Relaxed structures from a DFT study of gaseous As(NCO)3; name: tris(isocyanato)arsine

They can include metastable forms and fragments. An ion may have rearranged or come apart. Learned potentials proposed many of the starting structures.

The neutral form of As(NCO)3 (1 As, 3 C, 3 N and 3 O atoms, singlet), relaxed in ωB97X-D3(BJ):
10
pbc="F F F"
As 0.518 -0.888 -0.049
O 2.604 1.286 -2.482
C 1.786 0.943 -1.731
N 0.901 0.665 -0.955
O 0.182 -0.554 3.793
C 0.112 -0.331 2.655
N 0 -0.025 1.489
O -2.913 0.398 -1.078
C -2.033 -0.333 -0.899
N -1.157 -1.162 -0.744

The cation of As(NCO)3 (1 As, 3 C, 3 N and 3 O atoms, charge +1, doublet), relaxed in ωB97X-D3(BJ):
10
pbc="F F F"
As 0.22 -0.374 -0.15
O 2.529 2.114 -1.836
C 1.592 1.558 -1.497
N 0.525 1.02 -1.183
O 0.693 -1.031 3.555
C 0.667 -0.516 2.536
N 0.672 0.122 1.479
O -3.075 -1.327 -1.769
C -2.296 -0.978 -1.01
N -1.528 -0.589 -0.124

The anion of As(NCO)3 (1 As, 3 C, 3 N and 3 O atoms, charge -1, doublet), relaxed in ωB97X-D3(BJ):
10
pbc="F F F"
As -0.212 -0.006 0.458
O 1.983 0.033 -2.74
C 1.636 -0.014 -1.621
N 1.402 -0.074 -0.442
O 0.448 -0.392 4.514
C 0.639 -0.31 3.341
N 0.876 -0.233 2.175
O -3.385 0.444 -2.272
C -2.258 0.331 -1.887
N -1.128 0.22 -1.527

The neutral form of As(NCO)2 (1 As, 2 C, 2 N and 2 O atoms, doublet), relaxed in ωB97X-D3(BJ):
7
pbc="F F F"
As -0.197 0.62 -1.477
O 1.505 -2.381 0.258
C 1.137 -1.643 -0.56
N 0.787 -0.917 -1.465
O -1.639 2.147 1.839
C -1.091 1.464 1.071
N -0.502 0.71 0.334

The cation of As(NCO)2 (1 As, 2 C, 2 N and 2 O atoms, charge +1, singlet), relaxed in ωB97X-D3(BJ):
7
pbc="F F F"
As -0.171 0.595 -1.369
O 1.513 -2.457 0.175
C 1.134 -1.681 -0.566
N 0.756 -0.877 -1.433
O -1.645 2.213 1.775
C -1.1 1.511 1.061
N -0.487 0.696 0.357

The anion of As(NCO)2 (1 As, 2 C, 2 N and 2 O atoms, charge -1, singlet), relaxed in ωB97X-D3(BJ):
7
pbc="F F F"
As -0.035 1.165 -0.649
O 3.145 -1.313 -1.528
C 2.156 -0.787 -1.115
N 1.167 -0.308 -0.674
O -3.117 0.452 2.007
C -2.145 0.43 1.313
N -1.17 0.361 0.645
